Relaxed structures from a DFT study of the Σ39 (752)[-111] symmetric tilt grain boundary in CsCl-type IrAl

They can include metastable forms and reference structures, such as a clean host or a free molecule. Learned potentials proposed many of the starting structures, and made any amorphous part.

One form of the boundary (74 Al and 74 Ir atoms), relaxed in r2SCAN:
148
Lattice="5.1851 0 0 0 15.2644 0 0 0 25.9187" pbc="T T T"
Al 1.707 10.183 0.011
Al 0 3.767 0.401
Ir 2.605 3.758 0.366
Ir 0.851 12.542 0.644
Al 3.441 12.538 0.674
Al 1.712 6.103 1.116
Ir 4.29 6.102 1.099
Ir 2.566 14.911 1.275
Al 5.148 14.917 1.284
Ir 0.833 8.45 1.73
Al 3.438 8.428 1.842
Ir 4.299 2.015 2.034
Al 1.719 2.028 2.092
Ir 2.573 10.754 2.332
Al 5.152 10.739 2.384
Ir 0.84 4.338 2.729
Al 3.434 4.404 2.898
Al 1.708 13.17 3.006
Ir 4.288 13.156 2.962
Al 5.14 6.596 3.524
Ir 2.544 6.721 3.459
Ir 0.791 0.205 3.562
Al 3.351 0.179 3.611
Ir 4.353 8.975 4.185
Ir 2.574 2.627 4.466
Al 5.152 2.831 4.581
Al 1.774 9.086 4.562
Al 3.482 11.4 4.582
Ir 0.816 11.472 4.593
Ir 2.453 13.633 5.395
Al 1.647 0.668 5.77
Ir 4.281 0.697 5.773
Al 3.448 6.909 5.823
Ir 0.832 7.051 5.837
Al 5.032 13.502 5.865
Al 1.65 4.536 6.157
Ir 4.243 4.426 6.54
Al 5.094 10.812 6.749
Ir 2.518 10.941 6.741
Al 0.067 2.272 7.327
Ir 2.617 2.229 7.36
Al 1.68 8.703 7.52
Ir 4.287 8.626 7.659
Al 3.371 14.887 7.825
Ir 0.81 14.978 7.903
Al 5.12 6.254 8.114
Ir 2.506 6.267 8.191
Al 1.681 12.599 8.379
Ir 4.303 12.557 8.55
Ir 0.859 3.961 8.945
Al 3.455 3.984 8.907
Al 0.053 10.307 9.339
Ir 2.65 10.304 9.395
Al 1.708 1.528 9.569
Ir 4.305 1.524 9.607
Al 3.441 7.979 9.934
Ir 0.859 7.978 9.975
Ir 2.553 14.419 10.237
Al 5.14 14.394 10.216
Al 1.738 5.679 10.598
Ir 4.315 5.679 10.608
Al 3.46 12.088 10.949
Ir 0.865 12.095 10.956
Al 0.003 3.31 11.248
Ir 2.597 3.311 11.271
Al 1.733 9.739 11.675
Ir 4.341 9.732 11.715
Ir 0.863 0.944 11.92
Al 3.455 0.933 11.908
Ir 2.596 7.406 12.348
Al 0.011 7.415 12.361
Al 1.723 13.836 12.627
Ir 4.317 13.842 12.614
Ir 0.879 5.068 12.955
Al 3.478 5.082 12.97
Ir 2.58 11.506 13.326
Al 0 11.497 13.36
Al 1.744 2.726 13.633
Ir 4.334 2.723 13.604
Ir 0.895 9.162 14.058
Al 3.473 9.162 14.075
Al 0.037 0.347 14.244
Ir 2.619 0.354 14.235
Ir 4.352 6.815 14.689
Al 1.747 6.837 14.801
Ir 0.886 13.25 14.993
Al 3.466 13.237 15.052
Al 0.033 4.525 15.343
Ir 2.612 4.51 15.292
Ir 4.345 10.926 15.688
Ir 0.897 2.109 15.921
Al 1.751 10.86 15.858
Al 3.477 2.094 15.965
Ir 2.641 8.543 16.418
Al 0.045 8.668 16.483
Ir 4.394 15.06 16.522
Al 1.834 15.086 16.571
Ir 0.832 6.289 17.144
Ir 2.611 12.638 17.426
Al 1.703 3.864 17.541
Al 3.411 6.178 17.521
Al 0.033 12.434 17.54
Ir 4.369 3.792 17.552
Ir 2.732 1.631 18.354
Ir 0.904 14.568 18.732
Al 3.538 14.596 18.729
Al 0.153 1.762 18.824
Ir 4.353 8.214 18.796
Al 1.737 8.356 18.782
Al 3.535 10.728 19.116
Ir 0.942 10.838 19.499
Ir 2.667 4.324 19.7
Al 0.091 4.453 19.708
Ir 2.568 13.036 20.32
Al 5.118 12.992 20.286
Al 3.505 6.562 20.479
Ir 0.898 6.638 20.619
Al 1.814 0.378 20.785
Ir 4.375 0.286 20.862
Al 0.065 9.011 21.074
Ir 2.679 8.997 21.15
Al 3.504 2.666 21.338
Ir 0.882 2.708 21.509
Al 1.73 11.28 21.866
Ir 4.326 11.303 21.905
Al 5.132 4.958 22.299
Ir 2.535 4.96 22.355
Al 3.477 13.736 22.529
Ir 0.88 13.741 22.566
Al 1.744 7.285 22.893
Ir 4.326 7.287 22.934
Ir 2.632 0.846 23.196
Al 0.045 0.871 23.175
Ir 0.871 9.585 23.568
Al 3.447 9.585 23.557
Al 1.725 3.176 23.908
Ir 4.32 3.17 23.915
Ir 2.588 11.954 24.23
Al 5.182 11.954 24.208
Al 3.452 5.525 24.634
Ir 0.844 5.532 24.674
Al 1.73 14.332 24.867
Ir 4.322 14.32 24.879
Al 5.174 7.849 25.32
Ir 2.589 7.858 25.307
Ir 0.868 1.422 25.574
Al 3.462 1.429 25.586
Ir 4.306 10.196 25.915

One form of the boundary (74 Al and 74 Ir atoms), relaxed in r2SCAN:
148
Lattice="5.1851 0 0 0 15.2644 0 0 0 25.8876" pbc="T T T"
Al 0.856 12.504 0.023
Ir 3.443 12.509 0.007
Ir 1.707 6.074 0.463
Al 4.316 6.08 0.471
Al 2.564 14.864 0.619
Ir 5.164 14.864 0.617
Ir 3.454 8.404 1.124
Al 0.859 8.392 1.209
Ir 1.709 1.949 1.325
Al 4.307 1.958 1.384
Al 2.574 10.723 1.74
Ir 5.177 10.729 1.699
Ir 3.45 4.314 2.092
Al 0.846 4.342 2.166
Ir 1.699 13.133 2.32
Al 4.315 13.133 2.356
Ir 3.396 0.162 2.928
Al 2.541 6.588 2.895
Ir 5.136 6.649 2.85
Al 0.783 0.132 2.997
Ir 1.756 8.98 3.532
Ir 0.006 2.535 3.692
Al 2.623 2.548 3.68
Al 4.362 9.109 3.863
Al 0.884 11.408 3.953
Ir 3.406 11.477 3.959
Ir 1.704 4.724 4.544
Ir 5.031 13.665 4.762
Al 4.22 0.726 5.164
Ir 1.674 0.781 5.175
Al 4.314 4.655 5.17
Al 0.833 7.107 5.205
Ir 3.428 7.115 5.18
Al 2.427 13.563 5.177
Al 2.494 10.853 6.122
Ir 5.108 11.002 6.118
Al 2.48 2.842 6.359
Ir 5.131 2.465 6.602
Al 4.279 8.752 6.873
Ir 1.71 8.65 7.036
Al 0.748 14.936 7.174
Ir 3.364 14.989 7.233
Al 2.501 6.182 7.367
Ir 5.098 6.28 7.512
Al 4.26 12.654 7.734
Ir 1.697 12.57 7.919
Al 0.841 4.026 8.272
Ir 3.407 3.997 8.326
Al 2.654 10.339 8.696
Al 4.279 1.597 8.811
Ir 0.058 10.324 8.752
Ir 1.692 1.581 8.873
Al 0.831 7.992 9.277
Ir 3.437 8.002 9.33
Al 2.534 14.449 9.538
Ir 5.133 14.47 9.555
Al 4.319 5.705 9.939
Ir 1.707 5.72 9.959
Al 0.865 12.128 10.285
Ir 3.464 12.129 10.307
Ir 0.005 3.345 10.635
Al 2.583 3.341 10.586
Al 4.319 9.763 11.016
Ir 1.74 9.764 11.066
Al 0.863 0.988 11.195
Ir 3.45 0.993 11.225
Al 2.585 7.44 11.707
Ir 5.175 7.436 11.697
Ir 1.722 13.894 11.927
Al 4.322 13.896 11.923
Al 0.873 5.115 12.315
Ir 3.452 5.11 12.313
Ir 0.005 11.541 12.674
Al 2.598 11.531 12.685
Ir 1.742 2.756 12.951
Al 4.329 2.76 12.967
Al 0.869 9.184 13.415
Ir 3.478 9.19 13.407
Ir 0.021 0.4 13.561
Al 2.621 0.4 13.563
Ir 1.731 6.86 14.068
Al 4.326 6.873 14.153
Al 0.878 13.306 14.327
Ir 3.476 13.315 14.268
Ir 0.008 4.535 14.642
Al 2.611 4.541 14.684
Ir 1.735 10.951 15.036
Al 4.339 10.922 15.11
Al 0.87 2.132 15.3
Ir 3.486 2.131 15.263
Ir 0.05 8.615 15.794
Al 2.644 8.676 15.839
Ir 1.789 15.102 15.871
Al 4.402 15.132 15.941
Ir 3.429 6.284 16.476
Al 2.562 12.717 16.624
Ir 5.179 12.73 16.636
Al 0.823 6.155 16.807
Ir 1.779 3.787 16.903
Al 4.301 3.857 16.897
Ir 3.481 10.54 17.488
Ir 0.154 1.6 17.705
Al 2.758 1.702 18.121
Ir 1.757 8.149 18.124
Al 4.352 8.158 18.149
Al 0.871 10.61 18.114
Al 0.965 14.538 18.108
Ir 3.511 14.483 18.119
Ir 0.077 4.263 19.062
Al 2.691 4.412 19.066
Al 2.705 12.422 19.303
Ir 0.054 12.8 19.546
Al 0.906 6.512 19.817
Ir 3.475 6.615 19.98
Al 4.437 0.329 20.118
Ir 1.821 0.276 20.177
Al 2.684 9.082 20.31
Ir 0.087 8.984 20.456
Al 0.925 2.611 20.678
Ir 3.488 2.694 20.863
Al 4.345 11.238 21.216
Ir 1.778 11.268 21.27
Al 2.531 4.926 21.64
Ir 5.127 4.941 21.696
Al 0.906 13.668 21.755
Ir 3.493 13.684 21.817
Al 4.354 7.272 22.221
Ir 1.748 7.262 22.274
Ir 0.052 0.794 22.499
Al 2.652 0.816 22.481
Ir 3.478 9.544 22.903
Al 0.866 9.56 22.883
Al 4.32 3.136 23.229
Ir 1.721 3.135 23.251
Al 2.602 11.924 23.53
Ir 5.18 11.92 23.579
Al 0.867 5.501 23.959
Ir 3.445 5.501 24.01
Al 4.322 14.277 24.139
Ir 1.735 14.272 24.169
Ir 0.01 7.828 24.641
Al 2.6 7.824 24.651
Al 0.863 1.369 24.867
Ir 3.463 1.371 24.871
Al 4.312 10.15 25.259
Ir 1.733 10.155 25.257
Al 2.587 3.733 25.629
Ir 5.181 3.724 25.618

One form of the boundary (70 Al and 70 Ir atoms), relaxed in r2SCAN:
140
Lattice="5.1851 0 0 0 15.2644 0 0 0 24.5149" pbc="T T T"
Al 0.858 12.633 0.111
Ir 3.447 12.628 0.118
Ir 1.72 6.173 0.364
Al 4.325 6.185 0.362
Ir 5.175 14.969 0.847
Al 2.588 14.97 0.909
Al 0.841 8.489 1.002
Ir 3.449 8.493 0.965
Ir 1.727 2.046 1.427
Al 4.306 2.024 1.468
Al 2.574 10.87 1.743
Ir 5.183 10.86 1.721
Al 0.872 4.447 2.085
Ir 3.443 4.448 2.058
Ir 1.663 13.2 2.507
Al 4.253 13.167 2.531
Ir 5.149 6.733 2.722
Al 2.546 6.71 2.778
Ir 3.464 0.279 3.243
Ir 1.758 9.051 3.268
Al 4.361 9.066 3.32
Al 0.899 0.389 3.579
Al 2.619 2.737 3.687
Ir 5.148 2.767 3.678
Ir 3.392 11.257 4.077
Al 0.773 11.346 4.307
Ir 1.603 5.005 4.517
Al 4.203 4.949 4.707
Ir 5.098 13.655 4.838
Al 2.514 13.566 4.9
Ir 3.413 7.432 4.998
Al 0.811 7.502 5.126
Al 4.23 2.019 5.812
Ir 1.654 2.088 5.785
Ir 1.654 9.72 5.945
Al 4.23 9.651 5.917
Al 0.811 15.134 6.604
Ir 3.413 15.064 6.732
Al 2.514 5.933 6.83
Ir 5.098 6.023 6.892
Al 4.203 12.581 7.023
Ir 1.603 12.638 7.212
Al 0.773 3.714 7.422
Ir 3.392 3.625 7.652
Al 2.619 10.37 8.042
Ir 5.148 10.399 8.051
Al 0.899 8.021 8.15
Al 4.361 1.434 8.41
Ir 1.758 1.418 8.461
Ir 3.464 7.911 8.487
Al 2.546 14.343 8.951
Ir 5.149 14.365 9.007
Al 4.253 5.535 9.199
Ir 1.663 5.568 9.223
Al 0.872 12.079 9.645
Ir 3.443 12.08 9.672
Al 2.574 3.238 9.987
Ir 5.183 3.228 10.009
Ir 1.727 9.679 10.302
Al 4.306 9.657 10.262
Al 0.841 0.857 10.727
Ir 3.449 0.86 10.764
Al 2.588 7.338 10.821
Ir 5.175 7.337 10.883
Ir 1.72 13.805 11.366
Al 4.325 13.818 11.367
Al 0.858 5.001 11.618
Ir 3.447 4.996 11.612
Ir 0 11.448 11.994
Al 2.593 11.448 11.994
Ir 1.738 2.636 12.375
Al 4.327 2.631 12.369
Al 0.86 9.079 12.62
Ir 3.465 9.092 12.621
Ir 0.01 0.295 13.104
Al 2.597 0.294 13.166
Ir 1.736 6.772 13.223
Al 4.344 6.776 13.26
Al 0.879 13.24 13.725
Ir 3.458 13.218 13.685
Ir 0.002 4.404 13.978
Al 2.611 4.395 14
Ir 1.742 10.817 14.315
Al 4.313 10.818 14.342
Al 0.932 2.097 14.788
Ir 3.522 2.064 14.764
Ir 0.036 8.531 14.98
Al 2.639 8.554 15.036
Ir 3.427 6.214 15.526
Ir 1.721 14.986 15.5
Al 0.824 6.199 15.577
Al 4.286 14.876 15.837
Ir 0.037 12.497 15.936
Al 2.566 12.527 15.945
Ir 1.793 4.007 16.335
Al 4.412 3.919 16.565
Ir 3.583 10.259 16.775
Al 0.982 10.316 16.964
Ir 0.087 1.609 17.095
Al 2.671 1.699 17.157
Ir 1.772 7.833 17.255
Al 4.374 7.762 17.383
Ir 3.531 13.177 18.042
Al 0.955 13.246 18.07
Ir 3.531 5.545 18.202
Al 0.955 5.613 18.175
Al 4.374 0.13 18.861
Ir 1.772 0.2 18.989
Ir 0.087 9.241 19.149
Al 2.671 9.331 19.087
Al 0.982 2.683 19.28
Ir 3.583 2.627 19.47
Al 4.412 11.551 19.68
Ir 1.793 11.639 19.91
Ir 0.037 4.865 20.309
Al 2.566 4.895 20.3
Al 4.286 7.243 20.408
Ir 1.721 7.354 20.744
Al 0.824 13.831 20.667
Ir 3.427 13.846 20.719
Al 2.639 0.922 21.209
Ir 0.036 0.899 21.265
Al 0.932 9.73 21.456
Ir 3.522 9.697 21.48
Ir 1.742 3.184 21.929
Al 4.313 3.185 21.902
Al 2.611 12.027 22.244
Ir 0.002 12.036 22.266
Al 0.879 5.608 22.519
Ir 3.458 5.586 22.56
Ir 1.736 14.404 23.022
Al 4.344 14.408 22.985
Ir 0.01 7.927 23.14
Al 2.597 7.926 23.079
Al 0.86 1.447 23.625
Ir 3.465 1.46 23.623
Ir 1.738 10.268 23.869
Al 4.327 10.264 23.876
Ir 0 3.816 24.251
Al 2.593 3.816 24.251

One form of the boundary (76 Al and 76 Ir atoms), relaxed in r2SCAN:
152
Lattice="5.1851 0 0 0 15.2644 0 0 0 26.6652" pbc="T T T"
Ir 1.708 0.622 0.266
Al 4.304 0.633 0.337
Ir 5.161 9.419 0.607
Al 2.553 9.416 0.652
Al 0.819 2.934 1.047
Ir 3.41 2.941 1.027
Ir 1.667 11.772 1.198
Al 4.252 11.786 1.213
Ir 5.124 5.307 1.688
Al 2.543 5.296 1.799
Ir 3.386 14.18 1.932
Al 0.835 14.174 1.997
Ir 1.652 7.64 2.291
Al 4.23 7.606 2.333
Ir 5.143 1.171 2.696
Ir 3.425 10.043 2.909
Al 2.557 1.209 2.978
Al 0.847 10.077 3.205
Ir 1.668 3.531 3.362
Al 4.258 3.464 3.427
Al 2.509 12.346 3.47
Ir 5.124 12.391 3.45
Ir 3.389 5.837 4.165
Al 0.811 5.781 4.399
Al 2.552 8.29 4.497
Ir 1.694 14.591 4.472
Al 4.282 14.719 4.49
Ir 5.101 8.181 4.557
Al 2.591 3.511 5.701
Al 0.885 12.23 5.676
Ir 3.44 12.463 5.707
Ir 5.163 3.721 5.767
Al 0.773 1.172 6.124
Al 4.25 10.029 6.079
Ir 1.694 9.782 6.299
Ir 3.376 1.005 6.454
Al 2.701 7.534 6.96
Ir 0.076 7.597 7.055
Al 4.389 14.107 7.238
Ir 1.747 14.058 7.277
Al 0.918 5.296 7.453
Ir 3.486 5.253 7.501
Al 2.559 11.667 7.912
Al 4.299 2.852 8.03
Ir 5.165 11.692 7.971
Ir 1.706 2.909 8.108
Al 0.893 9.358 8.616
Ir 3.487 9.371 8.642
Al 2.605 0.582 8.83
Ir 0.018 0.592 8.855
Ir 1.767 6.995 9.311
Al 4.344 6.988 9.274
Al 0.872 13.485 9.573
Ir 3.465 13.474 9.622
Al 2.626 4.646 9.809
Ir 0.031 4.645 9.876
Ir 1.745 11.131 10.317
Al 4.336 11.131 10.311
Al 0.894 2.321 10.514
Ir 3.478 2.323 10.52
Ir 0.034 8.784 10.979
Al 2.63 8.778 10.963
Ir 1.739 15.244 11.239
Al 4.34 15.238 11.234
Al 0.895 6.417 11.62
Ir 3.493 6.418 11.608
Ir 0.036 12.89 11.973
Al 2.617 12.896 11.979
Ir 1.773 4.077 12.216
Al 4.369 4.08 12.218
Al 0.902 10.555 12.701
Ir 3.488 10.553 12.677
Ir 0.034 1.722 12.901
Al 2.63 1.717 12.919
Ir 1.782 8.2 13.305
Al 4.374 8.202 13.316
Ir 3.477 14.642 13.599
Al 0.881 14.632 13.67
Ir 0.024 5.845 13.94
Al 2.632 5.848 13.985
Ir 1.775 12.323 14.36
Al 4.366 12.331 14.38
Al 0.933 3.478 14.545
Ir 3.518 3.493 14.531
Ir 0.061 9.957 15.02
Al 2.642 9.969 15.132
Ir 1.799 1.084 15.265
Al 4.35 1.09 15.33
Ir 3.533 7.624 15.624
Al 0.955 7.658 15.666
Ir 0.042 14.094 16.029
Ir 1.76 5.221 16.242
Al 2.628 14.056 16.31
Al 4.339 5.187 16.537
Ir 3.517 11.733 16.695
Ir 0.061 2.874 16.783
Al 2.676 2.918 16.802
Al 0.927 11.801 16.759
Ir 1.796 9.427 17.497
Al 4.374 9.484 17.732
Al 0.903 0.545 17.822
Ir 3.491 0.673 17.805
Al 2.633 6.975 17.83
Ir 0.084 7.083 17.89
Ir 1.745 2.801 19.04
Al 4.3 3.034 19.008
Al 2.594 11.753 19.033
Ir 0.022 11.543 19.099
Al 0.935 5.235 19.412
Al 4.412 14.093 19.456
Ir 3.491 5.483 19.632
Ir 1.809 14.259 19.786
Al 2.484 7.73 20.293
Ir 5.109 7.667 20.388
Al 0.796 1.158 20.571
Ir 3.438 1.206 20.61
Ir 1.699 10.011 20.834
Al 4.267 9.968 20.786
Al 2.627 3.597 21.244
Ir 0.02 3.572 21.303
Al 0.886 12.412 21.362
Ir 3.479 12.355 21.441
Al 4.292 5.907 21.949
Ir 1.698 5.894 21.975
Al 2.58 14.682 22.162
Ir 5.167 14.673 22.187
Al 0.841 8.277 22.606
Ir 3.418 8.269 22.644
Al 4.313 1.779 22.905
Ir 1.72 1.791 22.954
Al 2.559 10.618 23.142
Ir 5.154 10.62 23.209
Al 0.849 4.133 23.644
Ir 3.44 4.134 23.649
Al 4.292 12.943 23.846
Ir 1.707 12.941 23.853
Al 2.556 6.486 24.295
Ir 5.151 6.481 24.311
Al 0.845 0.026 24.567
Ir 3.446 0.02 24.571
Ir 1.692 8.847 24.94
Al 4.29 8.847 24.953
Al 2.568 2.368 25.312
Ir 5.149 2.375 25.306
Ir 3.412 11.188 25.549
Al 0.816 11.184 25.551
Ir 1.698 4.712 26.01
Al 4.283 4.709 26.033
Ir 5.151 13.543 26.233
Al 2.555 13.547 26.252
Al 0.811 7.062 26.648
Ir 3.403 7.065 26.638

The cleaved cell (74 Al and 74 Ir atoms), relaxed in r2SCAN:
148
Lattice="5.1851 0 0 0 15.2644 0 0 0 38.9187" pbc="T T F"
Al 5.122 2.08 6.944
Ir 2.528 2.055 7.067
Al 1.649 8.57 7.299
Ir 4.26 8.538 7.437
Al 3.373 15 7.447
Ir 0.779 15.033 7.684
Al 5.126 6.237 7.807
Ir 2.506 6.266 8.017
Al 1.694 12.693 8.114
Ir 4.264 12.775 8.326
Al 3.441 3.952 8.388
Ir 0.815 3.944 8.563
Al 5.157 10.436 8.752
Ir 2.537 10.395 8.915
Al 1.685 1.556 9.267
Ir 4.282 1.583 9.324
Al 3.411 8.019 9.646
Ir 0.825 8.042 9.698
Al 5.142 14.47 9.935
Ir 2.554 14.488 9.988
Al 1.71 5.685 10.268
Ir 4.313 5.683 10.305
Ir 0.844 12.118 10.629
Al 3.436 12.115 10.585
Al 0.013 3.356 10.894
Ir 2.601 3.342 10.96
Al 1.733 9.801 11.269
Ir 4.325 9.784 11.332
Ir 0.853 0.99 11.624
Al 3.451 0.982 11.609
Ir 2.581 7.443 12.021
Al 5.172 7.439 12.023
Al 1.711 13.858 12.3
Ir 4.315 13.869 12.311
Ir 0.879 5.101 12.648
Al 3.472 5.113 12.639
Ir 2.572 11.532 12.98
Al 5.175 11.527 13.009
Al 1.753 2.761 13.306
Ir 4.347 2.759 13.296
Ir 0.891 9.193 13.707
Al 3.471 9.2 13.702
Al 0.035 0.375 13.926
Ir 2.618 0.379 13.923
Ir 4.344 6.853 14.368
Al 1.739 6.871 14.464
Ir 0.888 13.271 14.674
Al 3.464 13.257 14.717
Ir 2.617 4.543 14.973
Al 0.035 4.555 15.018
Ir 4.343 10.946 15.341
Al 1.75 10.9 15.48
Ir 0.906 2.133 15.605
Al 3.484 2.116 15.635
Ir 2.645 8.588 16.081
Al 0.049 8.708 16.138
Al 1.837 15.104 16.245
Ir 4.399 15.074 16.202
Ir 0.836 6.325 16.813
Al 3.417 6.199 17.136
Ir 2.613 12.646 17.102
Ir 4.371 3.81 17.226
Al 1.707 3.891 17.216
Al 0.036 12.436 17.198
Ir 2.735 1.639 18.02
Al 1.743 8.349 18.445
Ir 0.914 14.568 18.407
Al 3.545 14.606 18.404
Al 0.155 1.756 18.47
Ir 4.354 8.217 18.452
Al 3.546 10.734 18.775
Ir 0.954 10.848 19.16
Ir 2.675 4.29 19.382
Al 0.103 4.436 19.382
Ir 2.583 13.039 19.993
Al 5.133 12.996 19.963
Al 3.504 6.547 20.123
Ir 0.897 6.636 20.267
Ir 4.387 0.277 20.542
Al 1.822 0.375 20.461
Al 0.073 9.013 20.728
Ir 2.689 9.001 20.806
Al 3.505 2.645 21.022
Ir 0.88 2.698 21.198
Al 1.747 11.284 21.534
Ir 4.343 11.306 21.576
Al 5.121 4.947 21.954
Ir 2.528 4.953 22.014
Al 3.499 13.736 22.214
Ir 0.903 13.736 22.252
Al 1.746 7.285 22.528
Ir 4.329 7.284 22.576
Ir 2.644 0.831 22.88
Al 0.056 0.857 22.861
Ir 0.884 9.592 23.228
Al 3.462 9.592 23.216
Al 1.725 3.159 23.575
Ir 4.315 3.157 23.598
Al 0.021 11.964 23.885
Ir 2.614 11.956 23.912
Ir 0.845 5.521 24.315
Al 3.448 5.514 24.274
Al 1.756 14.329 24.573
Ir 4.344 14.319 24.582
Al 5.175 7.849 24.928
Ir 2.587 7.861 24.931
Ir 0.887 1.401 25.259
Al 3.473 1.402 25.273
Al 1.736 10.208 25.604
Ir 4.336 10.208 25.585
Ir 2.591 3.742 25.957
Al 5.18 3.744 25.964
Ir 0.875 12.552 26.257
Al 3.467 12.556 26.283
Ir 4.297 6.093 26.63
Al 1.706 6.087 26.651
Ir 2.592 14.901 26.934
Al 5.179 14.897 26.955
Al 3.432 8.447 27.29
Ir 0.84 8.454 27.267
Ir 4.33 1.987 27.622
Al 1.741 2.003 27.698
Ir 2.595 10.799 27.94
Al 0.006 10.81 28.019
Ir 0.86 4.321 28.303
Al 3.446 4.326 28.369
Ir 4.318 13.133 28.618
Al 1.712 13.137 28.667
Ir 2.553 6.698 28.944
Al 5.142 6.682 28.999
Ir 0.836 0.238 29.251
Al 3.422 0.211 29.316
Al 1.679 9.021 29.645
Ir 4.279 9.047 29.584
Ir 2.552 2.596 30.034
Al 5.172 2.638 30.223
Ir 0.818 11.397 30.348
Al 3.447 11.411 30.543
Ir 4.285 4.98 30.606
Al 1.71 4.9 30.833
Ir 2.515 13.715 30.916
Al 5.131 13.686 31.133
Ir 0.789 7.236 31.242
Ir 4.274 0.724 31.514
Al 3.383 7.202 31.488
Al 1.666 0.757 31.655
Ir 2.531 9.515 31.847
Al 5.121 9.545 31.975

The cleaved cell (74 Al and 74 Ir atoms), relaxed in r2SCAN:
148
Lattice="5.1851 0 0 0 15.2644 0 0 0 38.9187" pbc="T T F"
Al 3.41 6.779 6.491
Ir 0.829 6.744 6.591
Al 1.664 4.408 6.973
Ir 4.248 4.463 7.192
Al 5.081 10.955 7.222
Ir 2.415 10.935 7.265
Al 5.155 2.104 7.576
Ir 2.563 2.165 7.82
Al 1.643 8.683 7.929
Ir 4.257 8.681 8.148
Al 3.465 15.033 8.267
Ir 0.861 15.12 8.445
Al 5.112 6.261 8.784
Al 1.659 12.715 8.806
Ir 2.527 6.264 8.855
Ir 4.275 12.621 9.039
Al 3.407 3.899 9.428
Ir 0.816 3.913 9.491
Al 0.049 10.345 9.828
Ir 2.657 10.343 9.847
Al 1.717 1.543 10.057
Ir 4.308 1.553 10.126
Ir 0.851 8.009 10.481
Al 3.44 8.017 10.457
Al 5.174 14.433 10.67
Ir 2.591 14.441 10.759
Al 1.698 5.66 11.149
Ir 4.288 5.673 11.164
Ir 0.874 12.126 11.425
Al 3.468 12.12 11.417
Ir 2.583 3.312 11.808
Al 5.175 3.312 11.787
Al 1.725 9.772 12.151
Ir 4.322 9.76 12.193
Al 3.464 0.943 12.406
Ir 0.871 0.956 12.431
Ir 2.584 7.427 12.862
Al 5.183 7.43 12.861
Al 1.738 13.853 13.113
Ir 4.338 13.859 13.112
Ir 0.865 5.083 13.494
Al 3.461 5.093 13.503
Al 0.004 11.521 13.837
Ir 2.583 11.525 13.804
Ir 4.33 2.732 14.133
Al 1.74 2.733 14.154
Ir 0.884 9.181 14.543
Al 3.463 9.184 14.565
Al 0.045 0.357 14.746
Ir 2.628 0.362 14.743
Ir 4.343 6.838 15.208
Al 1.737 6.858 15.311
Al 3.473 13.249 15.537
Ir 0.897 13.26 15.489
Ir 2.605 4.526 15.818
Al 0.026 4.539 15.866
Ir 4.345 10.941 16.169
Al 1.75 10.885 16.326
Ir 0.901 2.115 16.439
Al 3.48 2.098 16.482
Ir 2.636 8.574 16.92
Al 0.042 8.702 16.985
Ir 4.402 15.059 17.024
Al 1.841 15.087 17.071
Ir 0.827 6.313 17.656
Ir 2.614 12.639 17.925
Al 3.408 6.186 17.995
Al 0.035 12.435 18.029
Ir 4.366 3.799 18.07
Al 1.699 3.875 18.062
Ir 2.733 1.629 18.861
Ir 0.91 14.566 19.234
Al 3.544 14.596 19.228
Al 0.155 1.757 19.321
Ir 4.349 8.208 19.294
Al 1.738 8.342 19.286
Al 3.54 10.728 19.611
Ir 0.946 10.843 19.986
Ir 2.671 4.295 20.224
Al 0.094 4.435 20.231
Ir 2.573 13.037 20.817
Al 5.123 12.995 20.788
Al 3.506 6.545 20.976
Ir 0.899 6.629 21.112
Al 1.819 0.387 21.286
Ir 4.379 0.285 21.363
Al 0.07 9.007 21.565
Ir 2.684 8.995 21.641
Al 3.511 2.659 21.878
Ir 0.886 2.707 22.036
Al 1.735 11.279 22.357
Ir 4.332 11.302 22.395
Al 5.137 4.953 22.814
Ir 2.541 4.955 22.863
Al 3.484 13.741 23.03
Ir 0.887 13.745 23.065
Al 1.75 7.281 23.382
Ir 4.335 7.281 23.422
Ir 2.635 0.844 23.704
Al 0.047 0.87 23.684
Al 3.454 9.585 24.048
Ir 0.875 9.587 24.054
Al 1.737 3.175 24.436
Ir 4.329 3.169 24.443
Al 0.002 11.961 24.697
Ir 2.594 11.957 24.716
Al 3.466 5.518 25.146
Ir 0.865 5.526 25.176
Al 1.733 14.336 25.38
Ir 4.322 14.327 25.384
Al 5.181 7.841 25.794
Ir 2.6 7.854 25.777
Ir 0.868 1.416 26.082
Al 3.457 1.419 26.096
Al 1.72 10.197 26.42
Ir 4.318 10.205 26.396
Ir 2.614 3.757 26.811
Al 0.018 3.775 26.867
Ir 0.846 12.551 27.048
Al 3.439 12.55 27.074
Ir 4.329 6.093 27.5
Al 1.733 6.096 27.554
Ir 2.559 14.905 27.723
Al 5.145 14.904 27.742
Ir 0.855 8.466 28.09
Al 3.448 8.443 28.163
Ir 4.307 1.997 28.443
Al 1.706 2.009 28.493
Ir 2.575 10.799 28.719
Al 5.164 10.782 28.804
Ir 0.842 4.348 29.225
Al 3.45 4.412 29.447
Al 1.682 13.114 29.442
Ir 4.273 13.131 29.376
Ir 2.58 6.768 29.789
Ir 0.789 0.177 30.024
Al 5.181 6.687 29.987
Al 3.383 0.185 30.09
Ir 4.303 9.068 30.405
Al 1.706 9.035 30.635
Ir 2.532 2.467 30.776
Al 5.147 2.614 30.922
Ir 0.835 11.399 31.045
Al 3.436 11.321 31.27
Ir 2.529 13.672 31.69
Al 5.123 13.621 31.916
Ir 4.281 0.69 32.276
Al 1.65 0.693 32.428
